Relaxed point defects in HfNb5C6 (C2/m)

Each is one defect in a periodic cell, named by the atoms that it adds and removes. Nearby atoms may have rearranged, and its site needn't be the most stable one. Unless it was free, the lattice is the bulk crystal's, which may come from another functional.

Cl in place of one C atom (C35ClHf6Nb30), relaxed in r2SCAN:
72
Lattice="3.6906 0 -10.4022 -4.5848 -4.7781 -10.4132 -9.1695 0 -20.8264" pbc="T T T"
C -10.059 -4.755 -37.737
Nb -9.028 -3.348 -36.253
Nb -7.3 -3.159 -33.815
C -9.162 -3.181 -32.557
C -6.397 -1.604 -32.553
C -6.378 -4.77 -32.518
Nb -8.25 -1.597 -31.163
C -7.333 -3.147 -29.965
Nb -6.502 -4.553 -28.754
Nb -11.937 -4.721 -28.627
Nb -9.191 -3.207 -28.629
Nb -6.363 -1.604 -28.627
C -11.012 -3.174 -27.337
C -5.487 -3.176 -27.336
C -8.244 -1.607 -27.342
Nb -7.327 -3.205 -26.034
Nb -4.594 -1.609 -26.03
Hf -4.488 -4.647 -25.914
C -9.152 -3.166 -24.708
C -3.63 -3.152 -24.678
C -6.409 -1.602 -24.718
C -3.636 -0.037 -24.688
Nb -2.704 -1.579 -23.462
Nb -5.532 -3.166 -23.39
Nb -8.21 -1.574 -23.444
Nb -5.517 -0.03 -23.388
C -4.559 -4.772 -22.131
C -7.333 -3.174 -22.138
C -1.821 -3.181 -22.126
C -4.582 -1.604 -22.129
C -7.317 -0.005 -22.124
Hf -6.405 -4.77 -20.856
Nb -9.136 -3.171 -20.907
Nb -3.674 -3.169 -20.89
Hf -9.152 -0.02 -20.862
Hf -3.668 -0.008 -20.85
Nb -6.422 -1.586 -20.755
Nb -0.906 -1.6 -20.721
C -5.49 -3.167 -19.511
C -8.24 -1.597 -19.506
C -2.724 -1.59 -19.496
C -5.509 -0.006 -19.522
Nb -1.954 -3.394 -18.375
Nb -4.591 -4.752 -18.211
Nb -7.336 -3.211 -18.217
Nb -4.511 -1.596 -18.217
C -3.647 -3.173 -16.924
C -6.428 -1.607 -16.937
Cl -0.92 -1.622 -16.948
C -3.632 -0.004 -16.91
Hf -2.733 -4.763 -15.62
Nb -5.482 -3.196 -15.621
Hf -5.489 -0.003 -15.626
Nb -2.942 -1.589 -15.436
C -1.805 -3.17 -14.302
C -4.628 -1.596 -14.265
C 0.943 -1.597 -14.293
C -1.828 -0.002 -14.315
Nb -3.677 -3.18 -12.982
Nb -0.879 -1.587 -13.048
Nb -3.664 -0.019 -12.984
Nb 1.863 -0.028 -12.993
C -2.75 -1.601 -11.724
Nb -1.837 -3.195 -10.491
C 1.821 -0.04 -9.151
C -3.668 -3.17 -9.088
C -0.868 -1.596 -9.144
C -3.68 -0.003 -9.101
Nb -2.507 -1.587 -7.936
C -1.822 -0.002 -6.505
Nb -0.946 -1.598 -5.209
C -0.005 -0.008 -3.902
